Relaxed surfaces of Li (Fm-3m)

Miller indices refer to the conventional cell with roughly a = 4.4 Å. A slab's termination, or an adsorbate's site, needn't be the most stable one. Unless it was free, the lattice is the bulk crystal's, which may come from another functional.

A (100) slab (Li7), relaxed in r2SCAN:
7
Lattice="3.0961 0 0 0 3.0961 0 0 0 27.1957" pbc="T T F"
Li 0 0 7.024
Li 1.548 1.548 9.21
Li 0 0 11.42
Li 1.548 1.548 13.598
Li 0 0 15.776
Li 1.548 1.548 17.986
Li 0 0 20.172

A (111) slab (Li6), relaxed in r2SCAN:
6
Lattice="3.0961 0 0 -1.5481 2.6813 0 0 0 26.6999" pbc="T T F"
Li 0 0 7.218
Li 0 1.788 9.602
Li 1.548 0.894 12.089
Li 0 0 14.611
Li 0 1.788 17.098
Li 1.548 0.894 19.482

A (331) slab (Li30), relaxed in r2SCAN:
30
Lattice="3.0961 0 0 0 13.4957 0 0 0 29.1277" pbc="T T F"
Li 0 12.893 7.262
Li 0 9.46 8.017
Li 1.548 2.215 8.068
Li 0 5.038 8.931
Li 1.548 11.613 9.378
Li 1.548 7.57 10.028
Li 0 0.627 10.074
Li 1.548 3.224 10.911
Li 0 9.891 11.182
Li 0 5.726 11.946
Li 1.548 12.431 12.171
Li 0 1.442 13.036
Li 1.548 8.145 13.094
Li 1.548 3.925 13.981
Li 0 10.654 14.113
Li 0 6.393 15.015
Li 1.548 13.122 15.147
Li 1.548 8.902 16.034
Li 0 2.11 16.092
Li 1.548 4.617 16.957
Li 0 11.322 17.181
Li 0 7.156 17.946
Li 1.548 0.327 18.216
Li 0 2.924 19.054
Li 1.548 9.477 19.1
Li 1.548 5.434 19.75
Li 0 12.009 20.197
Li 1.548 1.336 21.059
Li 0 7.587 21.111
Li 0 4.154 21.865

A (110) slab (Li10), relaxed in r2SCAN:
10
Lattice="3.0961 0 0 0 4.3786 0 0 0 27.9925" pbc="T T F"
Li 0 0 7.072
Li 1.548 2.189 8.628
Li 0 0 10.106
Li 1.548 2.189 11.677
Li 0 0 13.217
Li 1.548 2.189 14.775
Li 0 0 16.316
Li 1.548 2.189 17.887
Li 0 0 19.364
Li 1.548 2.189 20.92

A (100) slab (Li4), relaxed in RPBE:
4
Lattice="3.0988 0 0 0 3.0988 0 0 0 20.6335" pbc="T T F"
Li 0 0 7.029
Li 1.549 1.549 9.208
Li 0 0 11.426
Li 1.549 1.549 13.605

A (100) slab with H added as an adsorbate (HLi16), relaxed in RPBE with the first 8 atoms held:
17
Lattice="6.1975 0 0 0 6.1975 0 0 0 20.6335" pbc="T T F"
Li 0 0 5.779
Li 3.099 0 5.779
Li 0 3.099 5.779
Li 3.099 3.099 5.779
Li 1.549 1.549 7.958
Li 4.648 1.549 7.958
Li 1.549 4.648 7.958
Li 4.648 4.648 7.958
Li 3.099 0 10.003
Li 0 3.099 10.003
Li 0 0 10.2
Li 3.099 3.099 10.192
Li 1.636 1.636 12.167
Li 4.562 1.636 12.167
H 3.099 3.099 12.179
Li 1.636 4.562 12.167
Li 4.562 4.562 12.167

A (100) slab with H added as an adsorbate (HLi16), relaxed in RPBE with the first 8 atoms held:
17
Lattice="6.1975 0 0 0 6.1975 0 0 0 20.6335" pbc="T T F"
Li 0 0 5.779
Li 3.099 0 5.779
Li 0 3.099 5.779
Li 3.099 3.099 5.779
Li 1.549 1.549 7.958
Li 4.648 1.549 7.958
Li 1.549 4.648 7.958
Li 4.648 4.648 7.958
Li 3.099 3.16 10.127
Li 3.099 6.136 10.127
Li 0 0.045 10.283
Li 0 3.054 10.283
H 0 1.549 11.403
Li 1.596 1.549 12.208
Li 4.601 1.549 12.208
Li 1.638 4.648 12.384
Li 4.56 4.648 12.384

A (100) slab with OH added as an adsorbate (HLi16O), relaxed in RPBE with the first 8 atoms held:
18
Lattice="6.1975 0 0 0 6.1975 0 0 0 20.6335" pbc="T T F"
Li 0 0 5.779
Li 3.099 0 5.779
Li 0 3.099 5.779
Li 3.099 3.099 5.779
Li 1.549 1.549 7.958
Li 4.648 1.549 7.958
Li 1.549 4.648 7.958
Li 4.648 4.648 7.958
Li 0 0 9.93
Li 3.098 0 10.135
Li 0 3.099 10.14
Li 3.099 3.099 10.414
Li 1.374 1.372 12.407
Li 4.823 1.368 12.407
Li 1.374 4.826 12.407
Li 4.823 4.83 12.407
O 0.001 0 13.021
H 0.001 0 13.998

A (100) slab with OH added as an adsorbate (HLi16O), relaxed in RPBE with the first 8 atoms held:
18
Lattice="6.1975 0 0 0 6.1975 0 0 0 20.6335" pbc="T T F"
Li 0 0 5.779
Li 3.099 0 5.779
Li 0 3.099 5.779
Li 3.099 3.099 5.779
Li 1.549 1.549 7.958
Li 4.648 1.549 7.958
Li 1.549 4.648 7.958
Li 4.648 4.648 7.958
Li 3.112 6.184 10.02
Li 6.15 0.027 10.243
Li 0.067 3.032 10.172
Li 3.072 3.146 10.243
Li 4.993 4.303 12.255
Li 4.047 1.198 12.657
Li 1.262 1.837 12.67
Li 1.9 5.249 12.657
O 2.454 0.644 13.505
H 2.465 0.633 14.475
